Relaxed surfaces of Mg2SnSe4 (Pnma)

Miller indices refer to the conventional cell with roughly a = 13.7 Å, b = 7.9 Å, c = 6.5 Å. A slab's termination, or an adsorbate's site, needn't be the most stable one. Unless it was free, the lattice is the bulk crystal's, which may come from another functional.

A (010) slab with H added as an adsorbate (1 H, 8 Mg, 16 Se and 4 Sn atoms, net moment 1 μB), relaxed in RPBE with the first 17 atoms held:
29
Lattice="6.6501 0 0 0 14.019 0 0 0 22.4435" pbc="T T F"
Se 4.98 9.678 5.906
Se 4.955 2.935 6.146
Mg 3.611 7.551 6.211
Se 5.07 5.999 7.633
Se 1.364 1.083 7.785
Sn 3.888 1.344 7.806
Sn 6.098 8.371 7.854
Se 1.998 8.563 7.901
Se 5.078 13.047 7.879
Mg 0.039 3.352 8.157
Mg 3.609 10.958 8.244
Se 5.052 2.36 9.928
Se 4.923 9.37 9.928
Mg 0 0 9.972
Se 1.727 4.649 10.015
Mg 3.325 7.009 9.972
Se 1.598 11.659 10.015
Mg 3.296 3.377 11.68
Mg 0.326 10.294 11.836
Sn 0.463 5.798 11.988
Se 5.495 12.57 12.013
Se 1.692 8.026 12.066
Sn 2.848 12.789 12.084
Se 4.597 5.744 12.161
Se 1.589 1.253 12.259
Mg 0.378 13.55 13.745
Se 1.565 4.392 13.974
Se 1.697 11.429 14.136
H 2.244 5.627 14.445

A (010) slab with H added as an adsorbate (1 H, 8 Mg, 16 Se and 4 Sn atoms), relaxed in RPBE with the first 17 atoms held:
29
Lattice="6.6501 0 0 0 14.019 0 0 0 22.4435" pbc="T T F"
Se 4.98 9.678 5.906
Se 4.955 2.935 6.146
Mg 3.611 7.551 6.211
Se 5.07 5.999 7.633
Se 1.364 1.083 7.785
Sn 3.888 1.344 7.806
Sn 6.098 8.371 7.854
Se 1.998 8.563 7.901
Se 5.078 13.047 7.879
Mg 0.039 3.352 8.157
Mg 3.609 10.958 8.244
Se 5.052 2.36 9.928
Se 4.923 9.37 9.928
Mg 0 0 9.972
Se 1.727 4.649 10.015
Mg 3.325 7.009 9.972
Se 1.598 11.659 10.015
Mg 3.073 3.149 11.73
Mg 0.262 10.244 11.764
Se 4.887 5.545 11.944
Se 5.406 12.54 11.937
Se 1.86 8.091 12.051
Sn 2.777 12.588 12.186
Se 1.55 0.991 12.262
Sn 0.894 5.733 12.251
H 4.532 6.265 13.188
Mg 0.221 13.403 13.775
Se 1.965 4.241 13.946
Se 1.492 11.27 14.19

A (010) slab with H added as an adsorbate (1 H, 8 Mg, 16 Se and 4 Sn atoms, net moment 1 μB), relaxed in RPBE with the first 17 atoms held:
29
Lattice="6.6501 0 0 0 14.019 0 0 0 22.4435" pbc="T T F"
Se 4.98 9.678 5.906
Se 4.955 2.935 6.146
Mg 3.611 7.551 6.211
Se 5.07 5.999 7.633
Se 1.364 1.083 7.785
Sn 3.888 1.344 7.806
Sn 6.098 8.371 7.854
Se 1.998 8.563 7.901
Se 5.078 13.047 7.879
Mg 0.039 3.352 8.157
Mg 3.609 10.958 8.244
Se 5.052 2.36 9.928
Se 4.923 9.37 9.928
Mg 0 0 9.972
Se 1.727 4.649 10.015
Mg 3.325 7.009 9.972
Se 1.598 11.659 10.015
Mg 3.035 3.097 11.722
Mg 0.215 10.274 11.776
Se 5.339 12.573 11.846
Se 4.9 5.548 11.958
Se 1.841 8.097 12.017
Sn 0.899 5.741 12.24
Se 1.541 0.935 12.284
Sn 2.732 12.494 12.273
H 4.563 6.281 13.2
Mg 0.13 13.351 13.739
Se 1.956 4.243 13.931
Se 1.272 11.166 14.238

A (010) slab with H added as an adsorbate (1 H, 8 Mg, 16 Se and 4 Sn atoms, net moment 0.7 μB), relaxed in RPBE with the first 17 atoms held:
29
Lattice="6.6501 0 0 0 14.019 0 0 0 22.4435" pbc="T T F"
Se 4.98 9.678 5.906
Se 4.955 2.935 6.146
Mg 3.611 7.551 6.211
Se 5.07 5.999 7.633
Se 1.364 1.083 7.785
Sn 3.888 1.344 7.806
Sn 6.098 8.371 7.854
Se 1.998 8.563 7.901
Se 5.078 13.047 7.879
Mg 0.039 3.352 8.157
Mg 3.609 10.958 8.244
Se 5.052 2.36 9.928
Se 4.923 9.37 9.928
Mg 0 0 9.972
Se 1.727 4.649 10.015
Mg 3.325 7.009 9.972
Se 1.598 11.659 10.015
Mg 3.252 3.336 11.708
Mg 0.248 10.289 11.827
Se 1.689 8.047 11.981
Se 1.672 1.041 12.11
Sn 0.56 5.745 12.101
Se 5.335 12.596 12.074
Sn 2.782 12.728 12.083
Se 4.652 5.71 12.189
Se 1.946 4.424 13.848
Se 1.593 11.464 13.962
Mg 0.135 13.745 14.105
H 6.04 0.645 15.356

A (010) slab (8 Mg, 16 Se and 4 Sn atoms), relaxed in RPBE with the first 17 atoms held:
28
Lattice="6.6501 0 0 0 14.019 0 0 0 22.4435" pbc="T T F"
Se 4.98 9.678 5.906
Se 4.955 2.935 6.146
Mg 3.611 7.551 6.211
Se 5.07 5.999 7.633
Se 1.364 1.083 7.785
Sn 3.888 1.344 7.806
Sn 6.098 8.371 7.854
Se 1.998 8.563 7.901
Se 5.078 13.047 7.879
Mg 0.039 3.352 8.157
Mg 3.609 10.958 8.244
Se 5.052 2.36 9.928
Se 4.923 9.37 9.928
Mg 0 0 9.972
Se 1.727 4.649 10.015
Mg 3.325 7.009 9.972
Se 1.598 11.659 10.015
Mg 0.283 10.068 11.696
Mg 3.374 3.675 11.788
Se 5.315 12.463 12.033
Sn 0.567 5.668 12.137
Se 1.757 7.981 12.063
Sn 2.766 12.655 12.096
Se 4.694 5.939 12.165
Se 1.741 1.004 12.342
Mg 0.277 13.45 13.735
Se 1.632 4.079 13.797
Se 1.652 11.327 14.036
